Relaxed surfaces of PtBe7Zn24Te32 (C2)

Miller indices refer to the conventional cell with roughly a = 24.0 Å, b = 11.8 Å, c = 13.4 Å, beta = 116.6°. A slab's termination, or an adsorbate's site, needn't be the most stable one. Unless it was free, the lattice is the bulk crystal's, which may come from another functional.

A (42-1) slab (21 Be, 3 Pt, 96 Te and 72 Zn atoms), relaxed in r2SCAN with the first 64 atoms held:
192
Lattice="14.7689 0 0 -4.6686 27.7581 0 0 0 25.1246" pbc="T T F"
Te 0.11 2.611 11.365
Pt 0.001 -0.001 11.51
Te 7.308 2.628 11.517
Be 4.95 3.429 11.536
Zn 12.38 3.449 11.473
Te 12.254 6.098 11.511
Be 9.903 6.921 11.521
Zn 2.515 6.953 11.528
Te 9.942 9.41 11.529
Te 2.489 9.594 11.531
Be 0.146 10.413 11.54
Zn 7.484 10.367 11.47
Te 0.14 12.908 11.516
Te 7.393 13.017 11.463
Zn -2.32 13.881 11.51
Be 5.05 13.879 11.511
Te -2.492 16.516 11.461
Be 9.952 17.348 11.485
Zn 2.581 17.372 11.546
Te 10.03 19.84 11.5
Te 2.547 20.011 11.502
Be 0.198 20.836 11.5
Zn 7.582 20.809 11.499
Te 0.215 23.328 11.501
Te 7.484 23.443 11.502
Be 5.153 24.325 11.481
Te 5.16 26.802 11.49
Zn 2.705 27.75 11.504
Te 4.939 5.897 11.563
Te 5.036 16.375 11.557
Zn -2.243 24.327 11.554
Te -2.179 26.961 11.658
Te -1.063 9.536 13.536
Te 8.821 16.477 13.532
Te -0.979 19.973 13.516
Zn 3.978 20.902 13.534
Te 4.008 23.507 13.509
Te 3.799 2.585 13.561
Zn 1.294 3.412 13.581
Zn 8.708 3.412 13.623
Te 8.743 6.061 13.551
Zn 6.24 6.907 13.628
Zn 3.833 10.419 13.649
Zn 11.205 10.381 13.625
Te 3.884 13.068 13.564
Zn 8.756 13.831 13.588
Zn -1.192 17.35 13.556
Zn -3.484 20.775 13.628
Zn 1.478 24.253 13.631
Te 8.907 26.694 13.583
Zn 6.465 27.689 13.604
Te 11.224 2.577 13.695
Te 1.316 6.064 13.706
Zn 13.58 6.897 13.653
Te 6.327 9.549 13.712
Te 11.273 13.019 13.707
Zn 1.367 13.891 13.651
Te 1.265 16.526 13.668
Zn 6.313 17.324 13.676
Te 6.434 19.955 13.713
Te -3.41 23.403 13.733
Zn 8.814 24.103 13.682
Zn -0.829 27.718 13.739
Te 1.637 26.887 13.76
Te 4.963 26.987 6.991
Te 7.473 2.527 7.087
Te -0.001 2.656 7.095
Te 12.579 5.884 7.116
Te 4.933 6.217 7.085
Te 2.647 9.527 7.062
Te 7.251 13.107 7.121
Te 0.018 13.153 7.122
Te -2.287 16.392 7.104
Te 4.895 16.798 7.103
Te 2.646 19.96 7.086
Te 9.951 20.103 7.117
Te 7.659 23.355 7.098
Te 0.092 23.595 7.103
Te 9.93 9.32 7.178
Te -2.2 26.83 7.215
Pt 7.867 10.709 7.664
Zn 5.45 24.548 7.738
Be 7.617 0.24 7.794
Be 12.73 3.625 7.848
Zn 5.297 3.749 7.77
Zn 10.368 6.894 7.839
Be 2.881 7.255 7.789
Zn 0.445 10.681 7.791
Zn 5.138 14.376 7.805
Zn 10.303 17.623 7.793
Zn 0.464 21.138 7.781
Be 7.876 21.074 7.837
Be -2.071 14.108 7.854
Be 2.831 17.71 7.856
Be -1.958 24.555 7.892
Zn 0.29 0.245 7.956
Zn 1.284 3.563 9.201
Zn 8.611 13.85 9.245
Zn 6.175 27.742 9.187
Te 11.111 2.616 9.305
Zn 8.579 3.419 9.311
Te 1.361 6.188 9.29
Zn 6.138 6.895 9.333
Zn 13.585 6.935 9.335
Te 6.297 9.57 9.304
Zn 11.11 10.32 9.301
Zn 3.765 10.405 9.282
Te 11.157 13.002 9.315
Zn 1.283 13.887 9.308
Zn -1.176 17.35 9.294
Te 6.335 19.999 9.325
Zn 3.81 20.823 9.293
Zn 11.201 20.837 9.324
Zn 1.391 24.273 9.296
Zn 8.736 24.292 9.326
Te 1.471 26.924 9.344
Zn 3.622 0.01 9.381
Te 1.354 16.549 9.352
Zn 6.205 17.346 9.353
Te -3.496 23.497 9.383
Te 3.75 2.645 9.518
Te 3.785 13.054 9.539
Te 8.723 16.51 9.509
Te -1.057 19.998 9.521
Te 3.908 23.466 9.509
Te 8.631 26.925 9.493
Te 8.659 6.049 9.558
Te -1.099 9.582 9.55
Te 2.542 19.759 15.604
Te 7.434 2.43 15.736
Te -0.067 2.523 15.668
Te 12.348 5.889 15.747
Te 4.88 6.044 15.732
Te 2.554 9.372 15.723
Te 9.858 9.508 15.734
Te 7.536 12.837 15.711
Te -2.293 16.343 15.723
Te 4.895 16.48 15.746
Te 9.931 19.896 15.734
Te 0.1 23.414 15.707
Te 5.119 26.846 15.746
Zn 4.941 3.388 15.837
Be 12.381 3.402 15.759
Be 2.535 6.881 15.756
Zn 9.865 6.853 15.845
Zn 0.073 10.335 15.826
Be 7.527 10.363 15.768
Te 0.053 13.006 15.752
Be -2.297 13.87 15.755
Zn 5.091 13.872 15.831
Zn 9.981 17.232 15.831
Be 7.586 20.71 15.811
Zn 0.103 20.769 15.823
Te 7.579 23.181 15.805
Be -2.237 24.232 15.785
Zn 5.127 24.186 15.845
Te -2.194 26.713 15.774
Zn 10.08 27.615 15.807
Be 2.793 27.706 15.806
Pt 2.001 17.221 16.102
Zn -0.411 17.569 17.075
Zn 11.473 0.217 17.335
Zn 9.063 3.636 17.328
Zn 1.616 3.651 17.27
Zn -0.771 7.101 17.316
Zn 6.573 7.157 17.324
Zn 4.205 10.571 17.299
Zn 11.55 10.642 17.315
Zn 9.17 14.031 17.307
Zn 1.807 14.089 17.326
Zn 6.679 17.436 17.289
Zn 4.249 20.793 17.253
Zn -3.121 21 17.312
Zn 9.243 24.422 17.34
Zn 1.796 24.493 17.309
Zn 4.12 0.152 17.358
Te 11.396 2.718 17.893
Te 1.547 6.151 17.872
Te 6.529 9.656 17.889
Te 11.503 13.138 17.885
Te 6.568 19.954 17.898
Te -3.202 23.503 17.909
Te 1.785 26.985 17.921
Te 3.935 23.263 17.991
Te 3.813 2.592 18.08
Te 8.758 6.061 18.098
Te -1.034 9.532 18.077
Te 3.986 12.998 18.069
Te 8.893 16.448 18.098
Te -0.927 19.922 18.051
Te 8.984 26.865 18.089
Te 1.431 16.375 18.487

A (011) slab (21 Be, 3 Pt, 96 Te and 72 Zn atoms), relaxed in r2SCAN with the first 64 atoms held:
192
Lattice="17.99 0 0 8.1389 22.79 0 0 0 25.115" pbc="T T F"
Te 18.369 1.394 11.416
Te 10.391 4.268 11.411
Te 20.315 7.069 11.365
Zn 4.826 7.8 11.383
Te 12.358 9.958 11.417
Te 22.44 12.829 11.406
Zn 6.924 13.726 11.442
Te 14.438 15.623 11.396
Zn 13.01 17.841 11.437
Te 24.47 18.502 11.396
Te 16.67 21.426 11.448
Zn 6.932 0.734 11.466
Zn 2.917 2.144 11.48
Zn 16.905 3.595 11.497
Zn 12.924 5.047 11.457
Zn 8.892 6.455 11.543
Zn 18.913 9.306 11.508
Zn 14.89 10.74 11.484
Te 8.341 11.557 11.535
Zn 10.905 12.172 11.517
Zn 20.96 15.004 11.478
Zn 9.006 19.271 11.543
Zn 23.009 20.692 11.479
Te 14.381 2.84 11.581
Te 6.373 5.668 11.571
Te 16.38 8.561 11.553
Te 18.466 14.147 11.622
Zn 16.979 16.282 11.578
Te 10.475 17.074 11.585
Te 20.493 19.914 11.586
Zn 19.149 22.183 11.559
Te 12.54 22.737 11.562
Te 5.49 9.206 13.46
Be 13.956 1.482 13.625
Te 7.361 2.253 13.598
Zn 9.932 2.875 13.61
Te 3.533 3.607 13.602
Be 5.929 4.291 13.597
Te 17.362 5.179 13.559
Zn 19.945 5.728 13.609
Te 13.549 6.481 13.592
Be 15.939 7.198 13.58
Zn 11.92 8.572 13.633
Pt 7.98 9.998 13.607
Te 19.433 10.77 13.643
Zn 22.013 11.394 13.578
Te 15.598 12.158 13.601
Be 18.006 12.801 13.641
Te 11.452 13.662 13.624
Zn 14.012 14.271 13.614
Te 7.632 15.04 13.61
Be 10.03 15.706 13.619
Te 21.445 16.487 13.603
Zn 24.009 17.121 13.599
Te 17.614 17.836 13.605
Be 19.997 18.514 13.587
Te 13.495 19.358 13.557
Zn 16.071 19.975 13.568
Be 12.049 21.394 13.608
Te 23.479 22.201 13.589
Zn 17.894 0.053 13.653
Te 11.58 0.813 13.668
Te 9.643 20.73 13.663
Te 9.4 7.804 13.75
Te 16.444 21.442 6.622
Te 14.326 2.821 7.022
Te 6.388 5.673 7.048
Te 16.386 8.533 7.022
Te 10.402 17.089 7.008
Te 12.413 22.711 7.05
Te 8.387 11.389 7.051
Te 18.371 14.359 7.148
Te 20.41 19.939 7.054
Te 18.251 1.18 7.227
Te 20.288 6.886 7.204
Te 12.295 9.751 7.232
Te 22.308 12.615 7.216
Te 14.318 15.51 7.242
Te 24.339 18.346 7.188
Te 10.277 4.066 7.252
Zn 6.683 0.297 7.789
Zn 2.686 1.772 7.814
Zn 16.742 3.178 7.78
Zn 12.711 4.65 7.797
Zn 4.728 7.485 7.771
Zn 18.805 8.897 7.798
Zn 14.733 10.337 7.79
Zn 10.81 11.763 7.812
Zn 6.75 13.225 7.788
Zn 20.831 14.623 7.813
Zn 12.787 17.522 7.833
Zn 8.778 18.913 7.795
Zn 22.823 20.327 7.789
Zn 8.791 6.071 7.858
Zn 16.692 16.197 7.877
Zn 18.63 21.551 8.04
Pt 16.467 20.432 9.013
Zn 13.882 1.539 9.282
Zn 5.923 4.357 9.28
Be 19.862 5.716 9.314
Zn 15.932 7.239 9.269
Zn 7.91 10.124 9.317
Be 21.925 11.47 9.348
Zn 17.939 12.922 9.302
Be 13.939 14.304 9.335
Te 7.405 15.19 9.325
Zn 9.992 15.827 9.277
Be 23.973 17.203 9.314
Zn 20.063 18.646 9.281
Zn 12.019 21.374 9.298
Be 17.855 0.038 9.356
Te 11.326 0.854 9.392
Te 7.492 2.201 9.354
Be 9.902 2.876 9.361
Te 3.34 3.708 9.382
Te 17.476 5.071 9.365
Te 13.35 6.594 9.369
Be 11.889 8.61 9.361
Te 5.35 9.424 9.352
Te 19.53 10.792 9.394
Te 15.363 12.27 9.376
Te 11.539 13.656 9.4
Te 21.595 16.493 9.4
Te 13.678 19.347 9.369
Te 9.428 20.802 9.424
Te 23.598 22.193 9.389
Te 9.49 7.976 9.458
Te 17.49 18.045 9.504
Te 4.437 0.015 15.58
Te 14.428 2.908 15.593
Te 6.45 5.658 15.6
Te 16.477 8.558 15.589
Te 8.719 11.517 15.621
Te 18.548 14.216 15.609
Te 10.57 17.11 15.588
Te 20.543 19.927 15.567
Zn 5.021 7.879 15.73
Te 4.582 12.785 15.747
Zn 6.95 0.785 15.795
Te 18.377 1.407 15.816
Zn 2.927 2.201 15.838
Zn 16.965 3.686 15.8
Te 10.438 4.189 15.844
Zn 12.953 5.091 15.795
Te 20.463 7.103 15.786
Zn 19.006 9.312 15.84
Te 12.506 9.979 15.801
Zn 15.036 10.768 15.812
Zn 7.117 13.613 15.786
Zn 21.086 14.991 15.789
Te 14.57 15.658 15.774
Zn 17.105 16.437 15.819
Zn 13.11 17.88 15.751
Te 24.561 18.573 15.8
Zn 23.054 20.794 15.816
Te 16.564 21.352 15.76
Zn 19.089 22.133 15.815
Zn 8.993 6.369 15.926
Zn 11.195 12.287 15.917
Zn 9.133 19.349 15.88
Zn 7.932 9.611 17.171
Be 21.915 11.028 17.231
Be 23.969 16.76 17.247
Zn 13.516 1.224 17.309
Be 9.7 2.464 17.321
Zn 5.736 3.894 17.341
Be 19.811 5.353 17.293
Zn 15.816 6.766 17.328
Be 11.855 8.208 17.284
Be 13.976 13.935 17.32
Zn 9.97 15.318 17.347
Zn 20 18.107 17.308
Be 16.067 19.536 17.253
Zn 12.269 20.931 17.309
Zn 17.917 12.421 17.355
Pt 25.918 22.348 17.454
Te 5.456 9.308 17.891
Te 23.433 22.292 17.941
Te 7.452 2.087 18.029
Te 3.277 3.608 18.045
Te 17.555 4.985 18.02
Te 13.339 6.469 18.008
Te 9.606 7.828 18.024
Te 19.673 10.637 18.018
Te 15.432 12.156 18.023
Te 7.474 15.023 17.993
Te 21.726 16.313 17.984
Te 17.537 17.82 18.022
Te 13.855 19.082 18.005
Te 9.813 20.742 18.002
Te 11.142 0.73 18.072
Te 11.749 13.592 18.121
